Relaxed point defects in GaAl3Sb4 (P-43m)

Each is one defect in a periodic cell, named by the atoms that it adds and removes. Nearby atoms may have rearranged, and its site needn't be the most stable one. Unless it was free, the lattice is the bulk crystal's, which may come from another functional.

Pt in place of one Al atom (Al17Ga6PtSb24, charge +1, atomic moments summing to 1.1 μB), relaxed in r2SCAN+rVV10:
48
Lattice="-6.1459 -6.1459 6.1459 -6.1459 6.1459 6.1459 -6.1459 0 -12.2918" pbc="T T T"
Sb -7.672 -1.502 -10.745
Sb -10.719 -1.501 -7.698
Sb -7.688 1.657 -7.658
Sb -10.789 4.633 -7.64
Al -9.156 -3.042 -6.208
Ga -6.111 0.06 -6.166
Ga -12.284 -0.059 -6.138
Al -9.282 3.107 -6.082
Sb -7.653 -1.513 -4.65
Sb -10.756 -4.485 -4.623
Sb -10.789 1.488 -4.596
Sb -4.613 1.544 -4.582
Pt -12.299 -3.067 -3.072
Al -15.356 -0.052 -3.052
Al -9.235 -0.056 -3.096
Al -3.074 -0.022 -3.071
Al -12.292 3.08 -3.074
Al -6.19 3.07 -3.071
Sb -13.798 1.495 -1.555
Sb -10.757 -1.657 -1.517
Sb -4.609 -1.55 -1.526
Sb -7.715 1.5 -1.543
Sb -10.765 4.644 -1.549
Ga -12.304 -0.055 -0.018
Ga -6.156 -0.012 -0.014
Al -9.228 3.077 -0.021
Al -9.163 -3.12 0.057
Sb -7.659 -1.527 1.549
Sb -10.753 1.506 1.499
Sb -4.653 1.543 1.523
Sb -7.684 4.596 1.53
Sb -13.865 -1.497 1.556
Al -3.049 0.076 3.046
Al -12.274 3.071 3.045
Al -6.105 -3.074 3.067
Al -9.223 -0.006 3.072
Al -15.385 0.077 3.1
Al -6.167 3.07 3.103
Sb -7.678 -4.599 4.585
Sb -10.782 -1.532 4.595
Sb -13.784 1.544 4.627
Sb -7.689 1.503 4.644
Al -9.275 -3.119 6.09
Ga -6.179 -6.085 6.164
Ga -12.285 -0.018 6.157
Al -9.213 3.074 6.168
Sb -7.693 -1.65 7.667
Sb -10.731 1.498 7.686

Pt in place of one Al atom (Al17Ga6PtSb24, charge -1, atomic moments summing to 1.1 μB), relaxed in r2SCAN+rVV10:
48
Lattice="-6.1459 -6.1459 6.1459 -6.1459 6.1459 6.1459 -6.1459 0 -12.2918" pbc="T T T"
Sb -7.672 -1.486 -10.742
Al -9.226 0.03 -9.182
Sb -10.764 -1.534 -7.668
Sb -7.746 1.625 -7.651
Al -9.162 -3.079 -6.194
Ga -6.183 0.056 -6.182
Ga -12.252 -6.094 -6.113
Ga -12.322 -0.062 -6.091
Al -9.276 3.071 -6.094
Sb -10.689 -4.53 -4.638
Sb -7.668 -1.52 -4.63
Sb -10.793 1.515 -4.589
Sb -13.775 -1.622 -4.509
Pt -12.292 -3.234 -3.081
Al -15.352 -0.024 -3.074
Al -9.24 -0.029 -3.073
Al -3.075 0.006 -3.071
Al -12.293 3.084 -3.075
Sb -10.816 -1.63 -1.635
Sb -13.79 1.516 -1.559
Sb -4.62 -1.535 -1.534
Sb -7.699 1.536 -1.548
Sb -10.768 4.656 -1.548
Ga -12.262 -0.061 -0.059
Al -9.238 -3.067 -0.029
Ga -6.165 0.005 -0.008
Al -9.235 3.095 -0.016
Sb -10.757 -4.611 1.523
Sb -13.816 -1.533 1.524
Sb -7.698 -1.528 1.526
Sb -10.768 1.524 1.505
Sb -4.627 1.525 1.529
Sb -7.676 4.613 1.536
Al -15.357 0.024 3.039
Al -12.286 -3.072 3.068
Al -6.156 -3.069 3.078
Al -9.222 0.023 3.074
Al -12.298 3.069 3.059
Al -6.147 3.067 3.086
Sb -7.682 -4.61 4.627
Sb -10.743 -1.533 4.621
Sb -13.817 1.528 4.617
Sb -7.674 1.524 4.643
Sb -4.626 4.621 4.627
Ga -12.281 0.003 6.147
Al -9.202 -3.067 6.179
Al -9.207 3.096 6.165
Sb -10.748 1.537 7.69

Pt in place of one Al atom (Al17Ga6PtSb24, atomic moments summing to 0.6 μB), relaxed in r2SCAN+rVV10:
48
Lattice="-6.1459 -6.1459 6.1459 -6.1459 6.1459 6.1459 -6.1459 0 -12.2918" pbc="T T T"
Sb -7.669 -1.457 -10.729
Al -9.208 0.106 -9.206
Sb -10.72 -1.505 -7.697
Sb -7.778 1.727 -7.603
Sb -10.8 4.64 -7.628
Al -9.091 -3.048 -6.268
Ga -6.155 0.11 -6.191
Ga -12.285 -6.039 -6.106
Ga -12.312 -0.114 -6.095
Al -9.346 3.103 -6.021
Sb -10.658 -4.427 -4.69
Sb -7.64 -1.505 -4.665
Sb -13.811 -1.712 -4.558
Sb -10.824 1.472 -4.565
Pt -12.291 -3.244 -3.078
Al -15.34 -0.08 -3.059
Al -9.25 -0.085 -3.089
Al -3.074 -0.015 -3.071
Al -12.294 3.096 -3.076
Al -6.185 3.071 -3.073
Sb -10.781 -1.716 -1.583
Sb -13.761 1.475 -1.584
Sb -7.73 1.503 -1.557
Sb -10.775 4.686 -1.562
Sb -4.61 -1.55 -1.526
Ga -12.276 -0.113 -0.057
Al -9.179 -3.107 0.036
Ga -6.167 -0.003 -0.016
Al -9.246 3.094 -0.037
Sb -7.669 -1.526 1.544
Sb -10.764 1.497 1.48
Sb -4.657 1.544 1.519
Sb -7.686 4.596 1.529
Sb -10.757 -4.601 1.556
Sb -13.865 -1.501 1.556
Al -12.276 3.071 3.037
Al -6.111 -3.071 3.07
Al -9.222 0.014 3.074
Al -15.377 0.103 3.065
Al -6.166 3.07 3.11
Sb -7.681 -4.597 4.592
Sb -10.774 -1.529 4.6
Sb -13.78 1.543 4.629
Sb -7.678 1.499 4.668
Al -9.26 -3.104 6.111
Ga -12.273 -0.006 6.163
Al -9.197 3.095 6.184
Sb -10.713 1.504 7.702

Pt in place of one Al atom (Al17Ga6PtSb24, charge +2, atomic moments summing to 0.5 μB), relaxed in r2SCAN+rVV10:
48
Lattice="-6.1459 -6.1459 6.1459 -6.1459 6.1459 6.1459 -6.1459 0 -12.2918" pbc="T T T"
Sb -7.692 -1.511 -10.731
Sb -10.766 -1.528 -7.67
Sb -7.746 1.631 -7.688
Sb -10.809 4.66 -7.614
Al -9.15 -3.019 -6.191
Ga -6.076 0.074 -6.201
Ga -12.273 -0.053 -6.096
Al -9.28 3.132 -6.091
Sb -7.63 -1.486 -4.667
Sb -10.695 -4.513 -4.584
Sb -10.782 1.523 -4.601
Sb -13.837 -1.604 -4.511
Pt -12.296 -3.132 -3.071
Al -9.184 0.008 -3.139
Al -3.07 -0.009 -3.069
Al -12.29 3.092 -3.07
Al -6.141 3.069 -3.055
Al -15.4 0.011 -2.998
Sb -10.753 -1.613 -1.623
Sb -10.742 4.634 -1.55
Sb -4.609 -1.542 -1.537
Sb -13.796 1.525 -1.537
Sb -7.695 1.523 -1.539
Al -9.177 -3.133 -0.011
Ga -12.303 -0.052 -0.044
Ga -6.158 -0.015 -0.02
Al -9.212 3.078 -0.002
Sb -10.742 -4.588 1.542
Sb -13.813 -1.522 1.538
Sb -7.691 -1.529 1.511
Sb -10.74 1.49 1.492
Sb -4.68 1.535 1.547
Sb -7.675 4.606 1.547
Al -3.109 0.024 3.047
Al -12.262 3.075 3.021
Al -6.146 -3.075 3.057
Al -15.322 0.023 3.111
Al -9.218 -0.017 3.075
Al -6.175 3.075 3.133
Sb -7.691 -4.582 4.613
Sb -10.744 -1.533 4.636
Sb -13.754 1.536 4.609
Sb -7.691 1.486 4.663
Ga -6.214 -6.071 6.204
Al -9.258 -3.13 6.166
Ga -12.274 -0.018 6.169
Al -9.22 3.075 6.157
Sb -10.741 1.522 7.689

Pt in place of one Al atom (Al35Ga12PtSb48, charge -2, atomic moments summing to 0.6 μB), relaxed in r2SCAN+rVV10:
96
Lattice="6.1459 12.2918 6.1459 6.1459 6.1459 -12.2918 -6.1459 12.2918 -6.1459" pbc="T T T"
Al 0.001 15.382 -15.363
Al 3.028 24.483 -15.314
Sb 4.592 13.819 -13.818
Sb 1.513 16.951 -13.832
Sb 4.603 19.95 -13.827
Sb 4.589 26.094 -13.832
Ga 6.067 12.211 -12.263
Ga 0.006 12.294 -12.298
Al 3.049 15.377 -12.317
Ga -0.073 18.493 -12.332
Al 3.086 21.504 -12.271
Ga 6.143 24.584 -12.287
Sb 7.665 13.745 -10.751
Sb 1.547 13.823 -10.769
Sb -1.533 16.899 -10.762
Sb 4.622 16.874 -10.756
Sb 1.537 19.94 -10.762
Sb 7.681 19.942 -10.752
Sb 4.617 10.641 -10.734
Sb 4.632 23.04 -10.749
Al 3.095 12.226 -9.277
Al 3.124 6.198 -9.169
Al 0.014 9.203 -9.218
Pt 6.145 9.193 -9.249
Al 6.149 15.305 -9.216
Al 0.012 15.351 -9.248
Al 3.069 18.404 -9.219
Al 0.002 21.484 -9.229
Al 6.147 21.495 -9.22
Al 3.081 24.572 -9.218
Al 9.209 24.574 -9.216
Sb 4.631 7.815 -7.69
Sb 7.642 10.592 -7.694
Sb 1.545 10.747 -7.678
Sb 4.625 13.749 -7.687
Sb -1.498 13.804 -7.721
Sb 1.543 16.868 -7.67
Sb 7.675 16.875 -7.68
Sb 4.614 19.945 -7.684
Sb 10.757 19.954 -7.669
Sb 1.533 23.034 -7.682
Sb 7.658 23.038 -7.694
Sb 4.609 26.121 -7.682
Ga 6.215 12.204 -6.175
Ga 0.001 12.268 -6.161
Al -3.044 15.313 -6.177
Al 3.093 15.299 -6.157
Al 9.209 21.523 -6.158
Ga 0.001 6.132 -6.134
Al 3.044 9.178 -6.114
Ga -6.074 12.35 -6.105
Al 9.243 15.369 -6.12
Ga 0.005 18.407 -6.14
Ga 6.157 18.419 -6.136
Al 3.081 21.49 -6.148
Sb 1.506 7.657 -4.571
Sb 4.617 10.744 -4.62
Sb -1.527 10.75 -4.618
Sb 1.534 13.794 -4.604
Sb 7.685 13.815 -4.613
Sb -4.594 13.923 -4.592
Sb -1.536 16.885 -4.619
Sb 4.618 16.87 -4.623
Sb 10.778 16.948 -4.61
Sb 1.538 19.951 -4.614
Sb 7.691 19.956 -4.614
Sb 4.625 23.037 -4.628
Al 3.058 6.105 -3.065
Al -0.029 9.199 -3.059
Al 3.08 12.25 -3.064
Al -3.098 12.316 -3.128
Al -0.006 15.341 -3.072
Al 6.164 15.349 -3.062
Al 3.079 18.403 -3.076
Al 0.003 21.484 -3.063
Al 3.082 24.554 -3.075
Sb 1.525 4.594 -1.511
Sb 4.615 7.651 -1.539
Sb 1.532 10.723 -1.518
Sb 4.607 13.813 -1.534
Sb 1.525 16.892 -1.528
Sb 7.688 16.915 -1.534
Sb 4.613 19.95 -1.542
Sb 1.526 23.042 -1.535
Al 3.057 9.153 0.018
Ga -0.006 12.271 -0.005
Ga 6.141 12.269 0.001
Al 3.068 15.346 0.009
Al 9.214 15.358 0.009
Al 3.082 21.504 -0.008
Sb 4.608 10.723 1.526
Sb 7.675 13.802 1.535
Sb 4.607 16.89 1.537
Sb 1.534 19.976 1.532
Al 3.086 12.263 3.084
Al 6.146 15.346 3.087
